Relaxed surfaces of Lu2C (R-3m)

Miller indices refer to the conventional cell with roughly a = 3.5 Å, c = 17.7 Å. A slab's termination, or an adsorbate's site, needn't be the most stable one. Unless it was free, the lattice is the bulk crystal's, which may come from another functional.

A (0001) slab (3 C and 6 Lu atoms, net moment 1.9 μB), relaxed in r2SCAN+D4:
9
Lattice="3.4862 0 0 -1.7431 3.0191 0 0 0 29.4728" pbc="T T F"
Lu 0 0 7.664
C 0 2.013 8.911
Lu 1.743 1.006 10.262
Lu 0 2.013 13.434
C 1.743 1.006 14.736
Lu 0 0 16.039
Lu 1.743 1.006 19.211
C 0 0 20.562
Lu 0 2.013 21.809

A (10-14) slab (5 C and 10 Lu atoms, net moment 0.5 μB), relaxed in r2SCAN+D4:
15
Lattice="3.4862 0 0 0 7.0724 0 0 0 25.3429" pbc="T T F"
Lu 0 3.716 7.689
Lu 0 6.892 7.846
C 1.743 5.252 7.859
Lu 1.743 5.397 10.182
C 0 7.055 10.185
Lu 1.743 1.645 10.267
Lu 0 0.079 12.585
C 1.743 1.718 12.671
Lu 0 3.358 12.758
Lu 1.743 1.792 15.076
C 0 3.455 15.158
Lu 1.743 5.112 15.161
Lu 0 3.617 17.497
C 1.743 5.258 17.484
Lu 0 6.794 17.654

A (10-11) slab (4 C and 8 Lu atoms, net moment 1.8 μB), relaxed in r2SCAN+D4:
12
Lattice="3.4862 0 0 -1.7431 5.9014 0 0 0 25.7042" pbc="T T F"
Lu 0 4.403 7.725
C 1.743 5.71 8.48
Lu 1.743 1.358 9.098
Lu 1.743 4.906 10.649
C 1.743 0.5 11.365
Lu 0 1.956 12.121
Lu 0 5.49 13.583
C 0 1.045 14.339
Lu 1.743 2.54 15.055
Lu 0 0.187 16.606
C 1.743 1.736 17.224
Lu 0 3.043 17.979

A (1 0 -1 10) slab (7 C and 14 Lu atoms, net moment 0.8 μB), relaxed in r2SCAN+D4:
21
Lattice="3.4862 0 0 0 11.623 0 0 0 25.5495" pbc="T T F"
Lu 0 6.33 7.761
C 1.743 4.894 8.465
Lu 0 3.4 8.96
Lu 1.743 9.036 9.13
C 0 7.56 9.752
Lu 1.743 6.024 10.504
Lu 0 0.117 10.641
C 1.743 10.197 11.196
Lu 0 8.676 11.881
Lu 1.743 2.697 12.149
C 0 1.166 12.775
Lu 1.743 11.259 13.4
Lu 0 5.28 13.669
C 1.743 3.759 14.353
Lu 0 2.216 14.909
Lu 1.743 7.932 15.045
C 0 6.396 15.798
Lu 1.743 4.92 16.419
Lu 0 10.556 16.589
C 1.743 9.062 17.084
Lu 0 7.626 17.788

A (0 1 -1 11) slab (8 C and 16 Lu atoms, net moment 1 μB), relaxed in r2SCAN+D4:
24
Lattice="3.4862 0 0 1.7431 12.5045 0 0 0 28.3082" pbc="T T F"
Lu 3.486 2.258 7.911
Lu 3.486 11.971 9.073
C 1.743 1.779 9.251
Lu 1.743 9.284 10.436
C 1.743 11.678 10.666
Lu 3.486 1.563 10.953
Lu 3.486 6.566 11.79
C 3.486 8.963 12.005
Lu 3.486 11.356 12.315
Lu 1.743 3.876 13.296
C 1.743 6.268 13.352
Lu 1.743 8.674 13.655
Lu 3.486 1.251 14.653
C 3.486 3.657 14.956
Lu 3.486 6.049 15.012
Lu 3.486 11.074 15.994
C 1.743 0.962 16.303
Lu 1.743 3.36 16.519
Lu 1.743 8.363 17.355
C 1.743 10.752 17.642
Lu 3.486 0.642 17.872
C 3.486 8.147 19.057
Lu 3.486 10.459 19.235
Lu 1.743 7.667 20.397

A (10-17) slab (6 C and 12 Lu atoms, net moment 2.6 μB), relaxed in r2SCAN+D4:
18
Lattice="3.4862 0 0 -1.7431 9.1346 0 0 0 25.5757" pbc="T T F"
Lu 0 8.11 7.721
C 1.743 6.549 8.174
Lu 0 5.016 8.416
Lu 0 1.425 9.543
C 0 8.958 9.894
Lu 1.743 7.342 10.366
Lu 1.743 3.766 11.462
C 0 2.139 11.817
Lu 1.743 0.552 12.19
Lu 0 6.075 13.386
C 1.743 4.488 13.759
Lu 0 2.862 14.114
Lu 1.743 8.42 15.21
C 0 6.804 15.682
Lu 1.743 5.202 16.033
Lu 1.743 1.611 17.16
C 0 0.079 17.402
Lu 0 7.652 17.855

A (20-25) slab (8 C and 16 Lu atoms, net moment 2.4 μB), relaxed in r2SCAN+D4:
24
Lattice="3.4862 0 0 -1.7431 12.6719 0 0 0 25.7519" pbc="T T F"
Lu 0 4.172 7.771
C 1.743 5.644 8.196
Lu 0 7.253 8.514
Lu 0 11.019 9.034
C 1.743 12.473 9.502
Lu 1.743 1.455 9.727
Lu 1.743 5.302 10.501
C 0 6.922 10.837
Lu 1.743 8.535 11.233
Lu 1.743 12.232 11.788
C 1.743 1.18 12.152
Lu 0 2.764 12.537
Lu 0 6.57 13.215
C 1.743 8.153 13.6
Lu 0 9.773 13.964
Lu 1.743 0.798 14.519
C 0 2.411 14.915
Lu 1.743 4.031 15.25
Lu 1.743 7.879 16.025
C 0 9.532 16.25
Lu 1.743 10.986 16.718
Lu 0 2.08 17.238
C 1.743 3.689 17.556
Lu 0 5.161 17.981

A (01-18) slab (6 C and 12 Lu atoms, net moment 3 μB), relaxed in r2SCAN+D4:
18
Lattice="3.4862 0 0 0 9.9314 0 0 0 27.3672" pbc="T T F"
Lu 0 2.817 7.856
C 1.743 2.554 9.261
Lu 1.743 0.231 9.398
C 0 0.167 11.022
Lu 0 2.58 10.969
Lu 0 7.69 11.127
Lu 1.743 0.089 12.689
C 1.743 7.59 12.707
Lu 1.743 5.211 12.975
Lu 0 7.592 14.392
Lu 0 2.783 14.678
C 0 5.213 14.66
Lu 1.743 5.113 16.24
C 1.743 2.705 16.346
Lu 1.743 0.292 16.399
Lu 0 2.64 17.969
C 0 0.318 18.106
Lu 1.743 0.055 19.512

A (1 1 -2 12) slab (10 C and 20 Lu atoms, net moment 4 μB), relaxed in r2SCAN+D4:
30
Lattice="6.0383 0 0 2.0128 9.079 0 0 0 27.2868" pbc="T T F"
Lu 6.233 3.064 7.766
Lu 3.044 1.52 8.786
C 2.067 3.476 8.828
Lu 3.886 4.579 9.5
C 5.071 2.462 9.645
Lu 6.077 0.263 9.853
Lu 1.003 3.267 10.806
C 2.017 0.994 10.861
Lu 5.041 7.929 11
Lu 4.033 1.901 11.848
C 7.052 8.783 11.921
Lu 2.032 6.612 12.093
Lu 1.022 0.549 12.977
C 4.028 7.446 13.102
Lu 5.013 5.273 13.19
Lu 6.057 8.286 14.096
C 7.043 6.113 14.185
Lu 1.997 3.931 14.31
Lu 3 6.947 15.194
Lu 5.024 2.579 15.439
C 4.019 4.776 15.365
Lu 6.029 5.63 16.287
C 1.002 3.486 16.425
Lu 2.016 1.213 16.481
Lu 2.98 4.217 17.434
C 3.986 2.018 17.642
Lu 7.184 8.98 17.787
C 0.952 1.004 18.459
Lu 6.013 2.96 18.5
Lu 2.824 1.416 19.521

A (01-15) slab (5 C and 10 Lu atoms, net moment 1.1 μB), relaxed in r2SCAN+D4:
15
Lattice="3.4862 0 0 1.7431 7.6899 0 0 0 27.5973" pbc="T T F"
Lu 3.486 3.439 7.748
C 1.743 3.582 9.175
Lu 1.743 1.383 9.918
Lu 3.486 4.07 10.815
C 3.486 1.748 11.486
Lu 1.743 7.142 12.214
Lu 1.743 2.1 13.142
C 3.486 7.477 13.799
Lu 3.486 5.165 14.456
Lu 3.486 0.122 15.383
C 1.743 5.516 16.111
Lu 1.743 3.195 16.782
Lu 3.486 5.882 17.679
C 3.486 3.683 18.422
Lu 1.743 3.826 19.85

A (31-42) slab (13 C and 26 Lu atoms, net moment 6.4 μB), relaxed in r2SCAN+D4:
39
Lattice="6.1535 0 0 2.2033 11.9329 0 0 0 26.105" pbc="T T F"
Lu 4.482 1.476 7.672
C 6.145 0.145 8.314
Lu 3.356 4.658 8.506
Lu 3.919 10.667 8.456
C 5.077 3.23 8.979
Lu 0.934 1.909 9.344
Lu 2.299 7.806 9.337
C 4.063 6.397 9.807
Lu 6.039 5.072 10.15
Lu 7.403 11.155 10.134
C 3.18 9.658 10.399
Lu 5.065 8.243 10.944
Lu 4.264 2.425 11.005
C 6.169 1.024 11.426
Lu 3.244 5.633 11.833
Lu 4.086 11.535 11.788
C 5.174 4.274 12.272
Lu 2.281 8.892 12.589
Lu 0.908 2.836 12.672
C 4.178 7.494 13.052
Lu 5.245 0.219 13.433
Lu 6.075 6.097 13.516
C 3.183 10.714 13.833
Lu 4.271 3.453 14.317
Lu 5.113 9.356 14.272
C 6.137 2.032 14.679
Lu 1.889 0.63 15.1
Lu 3.292 6.745 15.161
C 5.177 5.33 15.706
Lu 0.953 3.834 15.971
Lu 2.318 9.916 15.955
C 4.294 8.592 16.298
Lu 5.219 1.146 16.761
Lu 6.057 7.183 16.768
C 3.279 11.759 17.126
Lu 4.438 4.321 17.649
Lu 5 10.33 17.599
C 6.162 2.911 17.791
Lu 1.672 1.58 18.433

A (02-27) slab (8 C and 16 Lu atoms, net moment 1.2 μB), relaxed in r2SCAN+D4:
24
Lattice="3.4862 0 0 1.7431 13.5972 0 0 0 27.3482" pbc="T T F"
Lu 3.486 3.404 7.984
Lu 3.486 9.594 8.566
C 1.743 3.822 9.351
C 1.743 10.191 9.88
Lu 1.743 1.836 10.603
Lu 3.486 4.682 10.838
Lu 1.743 8.262 11.196
Lu 3.486 11.131 11.324
C 3.486 2.6 12.032
C 3.486 9.051 12.627
Lu 3.486 0.445 13.246
Lu 1.743 3.292 13.531
Lu 3.486 6.937 13.817
Lu 1.743 9.783 14.102
C 1.743 1.177 14.721
C 1.743 7.628 15.316
Lu 3.486 12.695 16.024
Lu 3.486 1.966 16.152
Lu 1.743 5.547 16.51
Lu 3.486 8.392 16.745
C 3.486 0.037 17.468
C 3.486 6.406 17.997
Lu 1.743 0.634 18.783
Lu 1.743 6.824 19.364

A (13-41) slab (13 C and 26 Lu atoms, net moment 4.8 μB), relaxed in r2SCAN+D4:
39
Lattice="7.8849 0 0 -0.5926 9.2805 0 0 0 26.5167" pbc="T T F"
Lu 3.498 3.196 7.72
C 5.506 2.606 8.497
Lu 1.062 5.535 8.541
Lu 7.692 2.086 8.832
C 3.173 4.906 9.166
Lu 6.623 7.908 9.38
Lu 5.495 4.476 9.753
C 0.855 7.276 9.989
Lu 4.863 1.215 10.124
C 7.191 0.602 10.583
Lu 3.15 6.84 10.56
Lu 2.553 3.625 11.006
Lu 0.917 9.277 11.299
C 4.827 3.094 11.629
Lu 0.226 6.076 11.874
Lu 7.067 2.519 12.181
C 2.48 5.558 12.485
Lu 5.821 8.578 12.587
Lu 4.735 4.981 13.087
C 0.178 8.02 13.258
Lu 4.098 1.779 13.43
Lu 2.42 7.462 13.93
C 6.353 1.201 14.032
Lu 1.766 4.241 14.335
Lu 0.723 0.683 14.643
C 4.006 3.665 14.888
Lu 7.325 6.764 15.218
Lu 6.281 3.135 15.511
C 1.643 6.158 15.933
Lu 5.092 9.2 15.956
Lu 3.97 5.545 16.393
C -0.498 8.765 16.528
Lu 3.338 2.284 16.764
Lu 1.619 8.132 17.137
C 5.661 1.854 17.35
Lu 1.142 4.674 17.685
Lu 7.771 1.225 17.976
C 3.328 4.154 18.02
Lu 5.335 3.564 18.797

A (02-21) slab (11 C and 22 Lu atoms, net moment 3 μB), relaxed in r2SCAN+D4:
33
Lattice="3.4862 0 0 -1.7431 11.6734 0 0 0 32.5091" pbc="T T F"
Lu 0 4.135 7.897
C 1.743 5.249 8.8
Lu 1.743 9.981 9.198
Lu 0 6.698 9.77
C 0 11.064 10.255
Lu 1.743 4.079 10.804
Lu 0 0.759 11.198
C 0 5.376 11.768
Lu 0 9.795 12.18
Lu 1.743 6.607 12.871
C 1.743 11.075 13.224
Lu 0 3.922 13.697
Lu 1.743 0.644 14.302
C 1.743 5.156 14.757
Lu 1.743 9.659 15.165
Lu 0 6.402 15.85
C 0 10.893 16.255
Lu 1.743 3.71 16.659
Lu 0 0.452 17.344
C 0 4.955 17.752
Lu 0 9.468 18.207
Lu 1.743 6.189 18.812
C 1.743 10.71 19.285
Lu 0 3.505 19.638
Lu 1.743 0.317 20.329
C 1.743 4.736 20.741
Lu 1.743 9.353 21.311
Lu 0 6.033 21.705
C 0 10.721 22.254
Lu 1.743 3.414 22.739
Lu 0 0.13 23.311
C 0 4.863 23.709
Lu 1.743 5.977 24.612

A (10-11) slab (17 C and 34 Lu atoms, net moment 1.4 μB), relaxed in r2SCAN+D4:
51
Lattice="3.4862 0 0 -1.7431 17.7043 0 0 0 33.5333" pbc="T T F"
Lu 0 1.407 8.183
C 1.743 2.682 8.889
Lu 1.743 13.346 9.181
Lu 0 4.227 9.593
C 0 14.614 9.888
Lu 1.743 7.597 10.078
Lu 1.743 16.167 10.556
C 0 8.886 10.884
Lu 1.743 1.844 11.084
Lu 1.743 10.401 11.518
C 0 3.321 11.781
Lu 0 13.804 12.088
Lu 1.743 4.787 12.558
C 1.743 15.294 12.785
Lu 0 8.086 13.062
Lu 0 16.736 13.565
C 1.743 9.57 13.775
Lu 0 2.411 14.007
Lu 0 11.006 14.547
C 1.743 3.839 14.782
Lu 1.743 14.347 15.016
Lu 0 5.311 15.542
C 0 15.82 15.77
Lu 1.743 8.64 15.999
Lu 1.743 17.238 16.547
C 0 10.087 16.767
Lu 1.743 2.935 16.986
Lu 1.743 11.533 17.534
C 0 4.354 17.764
Lu 0 14.862 17.991
Lu 1.743 5.826 18.517
C 1.743 16.334 18.752
Lu 0 9.168 18.986
Lu 1.743 0.058 19.526
C 1.743 10.603 19.758
Lu 0 3.438 19.968
Lu 0 12.088 20.472
C 1.743 4.879 20.749
Lu 1.743 15.386 20.975
Lu 0 6.369 21.445
C 0 16.852 21.752
Lu 1.743 9.772 22.016
Lu 0 0.625 22.449
C 0 11.287 22.649
Lu 1.743 4.006 22.977
Lu 1.743 12.577 23.455
C 0 5.559 23.645
Lu 0 15.946 23.94
Lu 1.743 6.827 24.353
C 1.743 17.491 24.645
Lu 1.743 1.062 25.35

A (1 2 -3 14) slab (13 C and 26 Lu atoms, net moment 6.5 μB), relaxed in r2SCAN+D4:
39
Lattice="7.8849 0 0 0 9.2236 0 0 0 27.6576" pbc="T T F"
Lu 3.667 9.189 7.894
Lu 2.411 3.122 8.526
C 3.891 7.327 9.052
Lu 1.8 6.634 9.335
C 3.11 1.279 9.615
Lu 4.746 5.409 9.853
Lu 0.975 0.627 10.174
C 2.565 4.569 10.306
Lu 3.971 8.606 10.903
Lu 0.238 3.943 10.996
C 1.651 7.891 11.313
Lu 3.236 2.625 11.578
Lu 7.334 7.225 11.858
C 0.935 1.992 12.122
Lu 2.45 5.924 12.468
Lu 6.584 1.334 12.695
C 0.208 5.259 12.967
Lu 1.644 9.214 13.317
Lu 5.806 4.616 13.49
C 7.292 8.565 13.829
Lu 0.894 3.29 14.167
Lu 5.055 7.916 14.34
C 6.492 2.647 14.69
Lu 0.116 6.572 14.963
Lu 4.249 1.982 15.19
C 5.765 5.914 15.535
Lu 7.25 0.681 15.8
Lu 3.463 5.281 16.08
C 5.049 0.015 16.344
Lu 6.461 3.963 16.661
Lu 2.728 8.524 16.755
C 4.135 3.337 17.352
Lu 5.724 7.278 17.484
Lu 1.954 2.497 17.804
C 3.59 6.627 18.043
Lu 4.899 1.272 18.322
C 2.809 0.579 18.605
Lu 4.289 4.784 19.131
Lu 3.033 7.941 19.763

A (1 2 -3 11) slab (12 C and 24 Lu atoms, net moment 2.8 μB), relaxed in r2SCAN+D4:
36
Lattice="7.8849 0 0 3.8534 8.3801 0 0 0 27.5666" pbc="T T F"
Lu 8.631 6.425 8.356
Lu 4.025 1.61 8.661
C 7.277 4.829 9.115
Lu 5.049 5.032 9.48
Lu 7.206 2.685 9.694
C 7.888 8.026 9.703
C 4.902 2.841 10.39
Lu 5.681 8.292 10.449
Lu 7.784 5.816 11.074
Lu 2.572 3.166 11.293
C 5.505 6.16 11.491
Lu 4.81 0.713 11.623
Lu 3.312 6.445 12.255
C 2.532 1.033 12.384
Lu 5.511 3.968 12.568
Lu 8.128 1.37 13.17
C 3.288 4.284 13.284
Lu 6.236 7.297 13.507
Lu 8.942 4.577 14.06
C 4.005 7.591 14.283
Lu 3.195 2.124 14.397
Lu 9.666 7.907 14.999
C 8.792 2.461 15.182
Lu 3.981 5.43 15.311
Lu 6.514 2.782 15.944
C 9.672 5.714 16.076
Lu 0.867 0.329 16.274
Lu 7.393 6.059 16.493
Lu 9.496 3.583 17.117
C 6.422 0.654 17.176
Lu 4.118 0.809 17.872
C 7.289 3.849 17.864
Lu 10.128 6.843 18.087
C 7.9 7.046 18.451
Lu 7.299 1.885 18.905
Lu 6.546 5.45 19.211

A (13-44) slab (13 C and 26 Lu atoms, net moment 4.3 μB), relaxed in r2SCAN+D4:
39
Lattice="7.0724 0 0 -0.1986 10.5237 0 0 0 26.6953" pbc="T T F"
Lu 3.181 2.606 7.752
Lu 1.511 9.996 8.559
C 3.341 4.583 8.701
Lu 3.418 6.792 9.184
C 1.87 1.638 9.291
Lu -0.133 7.106 9.377
Lu 1.712 3.973 10.138
Lu 5.045 4.179 10.112
C 0.013 9.286 10.098
C 5.154 6.525 10.733
Lu 0.107 1.045 10.791
Lu 3.403 1.27 10.975
Lu 5.278 8.753 11.59
C 3.424 3.544 11.761
Lu 1.528 8.853 11.795
Lu 3.496 5.815 12.489
C 1.717 0.608 12.573
Lu 6.808 5.959 12.552
Lu 5.092 3.035 13.336
C 6.874 8.214 13.348
Lu 1.782 2.869 13.359
C 5.157 5.296 14.123
Lu -0.133 10.468 14.144
Lu 3.378 0.089 14.206
C 3.449 2.36 14.934
Lu 5.147 7.575 14.9
Lu 1.397 7.675 15.106
Lu 3.471 4.634 15.72
Lu 6.767 4.859 15.904
C 1.521 9.902 15.962
Lu 1.829 1.725 16.583
Lu 5.162 1.932 16.558
C 6.662 7.142 16.598
Lu 6.808 9.322 17.318
C 5.004 4.266 17.404
Lu 3.257 9.636 17.511
C 3.533 1.321 17.994
Lu 5.164 6.431 18.136
Lu 3.693 3.298 18.943

A (21-31) slab (9 C and 18 Lu atoms, net moment 2.1 μB), relaxed in r2SCAN+D4:
27
Lattice="6.1535 0 0 -2.9626 8.7349 0 0 0 24.9388" pbc="T T F"
Lu 4.548 1.511 7.657
C 0.033 0.129 8.229
Lu -1.22 7.437 8.207
Lu 3.339 4.533 8.749
C 5.097 3.107 9.144
Lu 0.964 1.775 9.419
Lu 2.25 7.764 9.923
C -1.973 6.255 10.031
Lu -0.085 4.814 10.457
Lu 4.266 2.111 11.076
C 0.02 0.715 11.443
Lu -1.075 7.993 11.604
Lu 3.262 5.272 12.118
C -0.988 3.839 12.469
Lu 0.916 2.407 12.82
Lu 2.291 8.421 13.334
C -1.995 6.963 13.496
Lu -0.087 5.567 13.863
Lu 4.263 2.864 14.482
C -0.002 1.424 14.908
Lu -1.034 8.649 15.015
Lu 3.215 5.903 15.52
C -0.919 4.571 15.795
Lu 0.839 3.146 16.19
Lu 5.399 0.241 16.732
C -2.008 7.55 16.71
Lu -0.369 6.167 17.282

A (12-32) slab (10 C and 20 Lu atoms, net moment 2.9 μB), relaxed in r2SCAN+D4:
30
Lattice="7.0724 0 0 -1.917 7.6484 0 0 0 26.5153" pbc="T T F"
Lu 3.104 2.698 7.711
C 3.329 4.787 8.451
Lu 3.428 7.038 8.692
Lu -0.212 7.421 8.847
C 1.79 1.996 9.387
Lu 5.026 4.514 9.889
Lu 1.711 4.355 9.959
C 5.129 6.917 10.288
Lu 0.069 1.565 10.956
Lu 3.388 1.721 11.041
C 3.43 4.073 11.617
Lu 3.497 6.399 12.1
Lu -0.277 6.541 12.128
C 1.703 1.202 12.715
Lu 5.085 3.725 13.24
Lu 1.789 3.559 13.276
C 5.171 6.083 13.8
Lu 0.079 0.744 14.387
Lu 3.377 0.886 14.416
C 3.444 3.212 14.898
Lu 3.486 5.564 15.474
Lu -0.268 5.72 15.559
C 1.745 0.368 16.228
Lu 1.847 2.77 16.627
Lu 5.162 2.93 16.556
C 5.084 5.288 17.128
Lu 5.169 7.512 17.668
Lu 3.446 0.247 17.823
C 3.545 2.497 18.065
Lu 3.77 4.587 18.805

A (11-29) slab (8 C and 16 Lu atoms, net moment 3.2 μB), relaxed in r2SCAN+D4:
24
Lattice="6.0383 0 0 -1.0064 7.8205 0 0 0 26.0531" pbc="T T F"
Lu 0.176 3.488 7.722
C 2.047 4.058 8.707
Lu 3.044 2.113 8.964
Lu 3.865 5.255 9.177
C 5.054 3.197 9.677
Lu 0.01 1.035 10.227
Lu 1.001 4.137 10.705
C 2.022 1.914 11.091
Lu 2.035 7.653 11.532
Lu 4.026 2.986 11.933
C 5.029 0.86 12.358
Lu 5.013 6.518 12.791
Lu 1.025 1.791 13.262
C 1.009 7.45 13.695
Lu 2.012 5.323 14.121
Lu 4.004 0.656 14.521
C 4.016 6.395 14.962
Lu 5.037 4.172 15.348
Lu -0.01 7.274 15.826
C 0.984 5.112 16.376
Lu 2.173 3.054 16.876
Lu 2.995 6.197 17.089
C 3.991 4.251 17.346
Lu -0.176 4.821 18.331
